Relaxed structures: C2/m MnPS3(001) on P-3m1 SrMg2As2(0001)

4 cells of MnPS3(001) on 7 of SrMg2As2(0001), with [100] along [5-4-10]; the film is strained by −3.4% and −3.4% in the plane and +3.7% along its normal. The learned potential PET-MAD placed the film on the substrate, for up to three pairs of terminations. DFT then relaxed up to 6 Å on each side of the interface, with the rest of the substrate held and the rest of the film rigid, and the same atoms of each slab alone.

The interface (42 As, 42 Mg, 24 Mn, 24 P, 72 S and 21 Sr atoms), relaxed in r2SCAN+rVV10:
225
Lattice="-2.201 11.4367 0 -8.804 -7.6245 0 0 0 53.76" pbc="T T F"
Mg -8.808 -2.538 7.021
Mg -4.406 -2.538 7.021
Mg -6.607 1.274 7.021
Mg -2.205 1.274 7.021
Mg -8.808 5.087 7.021
Mg -4.406 5.087 7.021
Mg -2.205 8.899 7.021
As -8.807 -5.081 7.607
As -6.606 -1.269 7.607
As -2.204 -1.269 7.607
As -8.807 2.544 7.607
As -4.405 2.544 7.607
As -6.606 6.356 7.607
As -2.204 6.356 7.607
Sr -8.803 -7.62 9.618
Sr -6.602 -3.808 9.618
Sr -8.803 0.004 9.618
Sr -4.401 0.004 9.618
Sr -6.602 3.816 9.618
Sr -2.2 3.816 9.618
Sr -4.401 7.629 9.618
As -8.804 -2.542 11.537
As -4.402 -2.541 11.537
As -6.603 1.271 11.537
As -2.201 1.271 11.537
As -8.804 5.083 11.537
As -4.402 5.083 11.537
As -2.201 8.895 11.537
Mg -8.804 -5.083 12.344
Mg -6.603 -1.271 12.344
Mg -2.201 -1.271 12.344
Mg -8.804 2.542 12.344
Mg -4.402 2.541 12.344
Mg -6.603 6.354 12.344
Mg -2.201 6.354 12.344
Mg -8.804 -2.542 14.242
Mg -4.402 -2.541 14.242
Mg -6.603 1.271 14.242
Mg -2.201 1.271 14.242
Mg -8.804 5.083 14.242
Mg -4.402 5.083 14.242
Mg -2.201 8.895 14.242
As -8.804 -5.083 15.049
As -6.603 -1.271 15.049
As -2.201 -1.271 15.049
As -8.804 2.542 15.049
As -4.402 2.541 15.049
As -6.603 6.354 15.049
As -2.201 6.354 15.049
Sr -6.603 -3.812 16.987
Sr -8.804 0 16.987
Sr -4.402 0 16.987
Sr 0 0 16.987
Sr -6.603 3.812 16.987
Sr -2.201 3.812 16.987
Sr -4.402 7.625 16.987
As -8.804 -2.542 18.926
As -4.402 -2.541 18.926
As -6.603 1.271 18.926
As -2.201 1.271 18.926
As -8.804 5.083 18.926
As -4.402 5.083 18.926
As -2.201 8.895 18.926
Mg -8.804 -5.083 19.732
Mg -6.603 -1.271 19.732
Mg -2.201 -1.271 19.732
Mg -8.804 2.542 19.732
Mg -4.402 2.541 19.732
Mg -6.603 6.354 19.732
Mg -2.201 6.354 19.732
Mg -8.804 -2.542 21.631
Mg -4.402 -2.541 21.631
Mg -6.603 1.271 21.631
Mg -2.201 1.271 21.631
Mg -8.804 5.083 21.631
Mg -4.402 5.083 21.631
Mg -2.201 8.895 21.631
As -8.805 -5.083 22.43
As -6.603 -1.271 22.429
As -2.201 -1.271 22.432
As -8.805 2.541 22.427
As -4.401 2.541 22.425
As -6.604 6.355 22.426
As -2.201 6.354 22.429
Sr -6.604 -3.817 24.367
Sr -8.801 -0.002 24.366
Sr -4.401 0.004 24.364
Sr -11.001 3.81 24.366
Sr -6.602 3.812 24.357
Sr -2.204 3.816 24.366
Sr -4.406 7.621 24.365
As -4.408 -2.557 26.34
As -6.58 1.267 26.314
As -2.209 1.284 26.34
As -8.81 5.065 26.322
As -4.413 5.095 26.311
As -2.188 8.893 26.344
As -8.804 -2.54 26.354
Mg -8.806 -5.088 26.99
Mg -6.592 -1.269 26.988
Mg -2.204 -1.27 26.963
Mg -8.756 2.524 27
Mg -4.411 2.584 27.015
Mg -6.63 6.32 27.015
Mg -2.217 6.355 26.995
S -6.812 -3.21 29.908
S -9.027 -0.673 29.92
S -7.968 2.509 29.876
S -4.605 3.092 29.872
S -1.312 3.755 29.915
S -6.792 5.713 29.872
S -7.941 -6.38 29.974
S -3.491 -2.562 29.971
S -5.719 -0.069 29.956
S -2.407 0.562 29.982
S -3.484 6.322 29.96
S -2.439 9.499 29.986
P -8.652 -2.584 30.457
P -4.242 1.192 30.492
P -9.786 3.148 30.512
P -5.321 6.971 30.486
Mn -6.458 3.768 31.548
Mn -6.448 -5.115 31.585
Mn -5.35 -1.959 31.613
Mn -7.558 0.588 31.584
Mn -0.959 1.861 31.626
Mn -3.134 4.398 31.583
Mn -2.041 7.592 31.623
Mn -2.042 -1.313 31.665
P -8.652 -2.583 32.682
P -4.262 1.23 32.71
P -9.748 3.148 32.725
P -5.341 6.941 32.706
S -8.278 -4.484 33.241
S -4.978 -3.867 33.245
S -7.191 -1.314 33.244
S -6.101 1.879 33.222
S -8.262 4.414 33.232
S -4.988 5.019 33.21
S -1.678 5.668 33.245
S -3.899 -0.669 33.278
S -0.567 -0.035 33.302
S -9.37 1.237 33.252
S -2.798 2.505 33.254
S -3.883 8.199 33.29
S -6.5 -5.09 36.521
S -8.645 -2.612 36.529
S -5.316 -1.897 36.521
S -2.098 -1.278 36.521
S -7.6 0.628 36.521
S -4.243 1.2 36.529
S -0.914 1.915 36.521
S -9.746 3.106 36.529
S -6.417 3.821 36.521
S -3.198 4.44 36.521
S -5.344 6.918 36.529
S -2.015 7.633 36.521
P -8.287 -4.473 37.06
P -3.885 -0.661 37.06
P -9.388 1.245 37.06
P -4.986 5.058 37.06
Mn -4.991 -3.836 38.199
Mn -7.183 -1.293 38.199
Mn -0.589 -0.024 38.199
Mn -6.091 1.882 38.199
Mn -2.781 2.519 38.199
Mn -8.284 4.426 38.199
Mn -1.689 5.695 38.199
Mn -3.882 8.238 38.199
P -8.288 -4.468 39.337
P -3.886 -0.656 39.337
P -9.389 1.25 39.337
P -4.987 5.063 39.337
S -7.93 -6.328 39.867
S -6.857 -3.231 39.876
S -3.528 -2.516 39.867
S -9.031 -0.61 39.867
S -5.674 -0.038 39.876
S -2.456 0.581 39.876
S -7.958 2.487 39.876
S -4.629 3.202 39.867
S -1.272 3.774 39.876
S -6.774 5.68 39.876
S -3.556 6.299 39.876
S -2.372 9.492 39.876
S -8.282 -4.498 43.268
S -4.953 -3.783 43.26
S -7.237 -1.257 43.26
S -3.881 -0.686 43.268
S -0.551 0.029 43.26
S -9.383 1.22 43.268
S -6.054 1.935 43.26
S -2.835 2.555 43.26
S -8.338 4.461 43.26
S -4.981 5.033 43.268
S -1.652 5.748 43.26
S -3.936 8.273 43.26
P -7.924 -6.359 43.799
P -3.522 -2.546 43.799
P -9.025 -0.64 43.799
P -4.623 3.172 43.799
Mn -6.82 -3.178 44.937
Mn -5.728 -0.003 44.937
Mn -2.418 0.634 44.937
Mn -7.921 2.54 44.937
Mn -1.326 3.809 44.937
Mn -6.829 5.715 44.937
Mn -3.519 6.352 44.937
Mn -2.427 9.527 44.937
P -7.925 -6.354 46.075
P -3.523 -2.541 46.075
P -9.026 -0.635 46.075
P -4.624 3.177 46.075
S -6.495 -5.117 46.614
S -8.668 -2.496 46.606
S -5.311 -1.924 46.614
S -2.093 -1.305 46.614
S -7.595 0.601 46.614
S -4.266 1.316 46.606
S -0.909 1.888 46.614
S -9.768 3.223 46.606
S -6.411 3.794 46.614
S -3.193 4.414 46.614
S -5.366 7.035 46.606
S -2.009 7.606 46.614

The strained slab of C2/m MnPS3(001) alone (24 Mn, 24 P and 72 S atoms), relaxed in r2SCAN+rVV10:
120
Lattice="-2.201 11.4367 0 -8.804 -7.6245 0 0 0 30.24" pbc="T T F"
S -7.917 -6.4 6.737
S -6.822 -3.217 6.735
S -3.515 -2.588 6.736
S -9.016 -0.682 6.737
S -5.713 -0.039 6.734
S -2.42 0.594 6.735
S -7.922 2.502 6.735
S -4.616 3.131 6.737
S -1.311 3.772 6.735
S -6.814 5.68 6.735
S -3.52 6.314 6.736
S -2.411 9.491 6.735
P -8.652 -2.584 7.289
P -4.25 1.229 7.289
P -9.751 3.135 7.29
P -5.35 6.947 7.29
Mn -6.448 -5.125 8.395
Mn -5.352 -1.95 8.395
Mn -2.045 -1.314 8.395
Mn -7.547 0.593 8.395
Mn -0.951 1.862 8.395
Mn -6.452 3.77 8.395
Mn -3.146 4.405 8.395
Mn -2.05 7.581 8.395
P -8.65 -2.582 9.508
P -4.25 1.23 9.508
P -9.751 3.137 9.508
P -5.35 6.949 9.508
S -8.285 -4.488 10.054
S -4.98 -3.855 10.06
S -7.185 -1.314 10.06
S -3.883 -0.676 10.053
S -0.578 -0.044 10.06
S -9.384 1.231 10.054
S -6.08 1.864 10.06
S -2.784 2.498 10.06
S -8.286 4.404 10.06
S -4.983 5.044 10.053
S -1.677 5.674 10.059
S -3.883 8.216 10.06
S -6.5 -5.089 13.443
S -5.316 -1.896 13.443
S -2.098 -1.277 13.443
S -7.601 0.629 13.443
S -0.914 1.916 13.443
S -6.417 3.822 13.443
S -3.199 4.442 13.443
S -2.015 7.635 13.443
S -8.646 -2.611 13.451
S -4.244 1.201 13.451
S -9.746 3.107 13.451
S -5.344 6.919 13.451
P -8.287 -4.472 13.982
P -3.886 -0.66 13.982
P -9.388 1.246 13.982
P -4.986 5.059 13.982
Mn -4.991 -3.835 15.12
Mn -7.183 -1.292 15.12
Mn -0.589 -0.022 15.12
Mn -6.091 1.884 15.12
Mn -2.781 2.521 15.12
Mn -8.284 4.427 15.12
Mn -1.689 5.696 15.12
Mn -3.882 8.239 15.12
P -8.289 -4.467 16.258
P -3.887 -0.654 16.258
P -9.389 1.252 16.258
P -4.987 5.064 16.258
S -7.931 -6.327 16.789
S -6.858 -3.23 16.797
S -3.529 -2.515 16.789
S -9.031 -0.609 16.789
S -5.674 -0.037 16.797
S -2.456 0.582 16.797
S -7.958 2.488 16.797
S -4.629 3.203 16.789
S -1.272 3.775 16.797
S -6.775 5.681 16.797
S -3.556 6.3 16.797
S -2.373 9.493 16.797
S -8.283 -4.497 20.189
S -4.954 -3.782 20.181
S -7.238 -1.256 20.181
S -3.881 -0.685 20.189
S -0.552 0.031 20.181
S -9.383 1.221 20.189
S -6.054 1.937 20.181
S -2.836 2.556 20.181
S -8.338 4.462 20.181
S -4.981 5.034 20.189
S -1.652 5.749 20.181
S -3.936 8.274 20.181
P -7.925 -6.357 20.72
P -3.523 -2.545 20.72
P -9.025 -0.639 20.72
P -4.623 3.173 20.72
Mn -6.821 -3.177 21.858
Mn -5.728 -0.002 21.858
Mn -2.419 0.635 21.858
Mn -7.921 2.541 21.858
Mn -1.326 3.81 21.858
Mn -6.829 5.716 21.858
Mn -3.519 6.353 21.858
Mn -2.427 9.529 21.858
P -7.926 -6.352 22.996
P -3.524 -2.54 22.996
P -9.026 -0.634 22.996
P -4.624 3.178 22.996
S -6.495 -5.116 23.536
S -8.668 -2.494 23.527
S -5.311 -1.923 23.536
S -2.093 -1.304 23.536
S -7.595 0.603 23.536
S -4.266 1.318 23.527
S -0.909 1.889 23.536
S -9.769 3.224 23.527
S -6.412 3.795 23.536
S -3.193 4.415 23.536
S -5.367 7.036 23.527
S -2.01 7.608 23.536
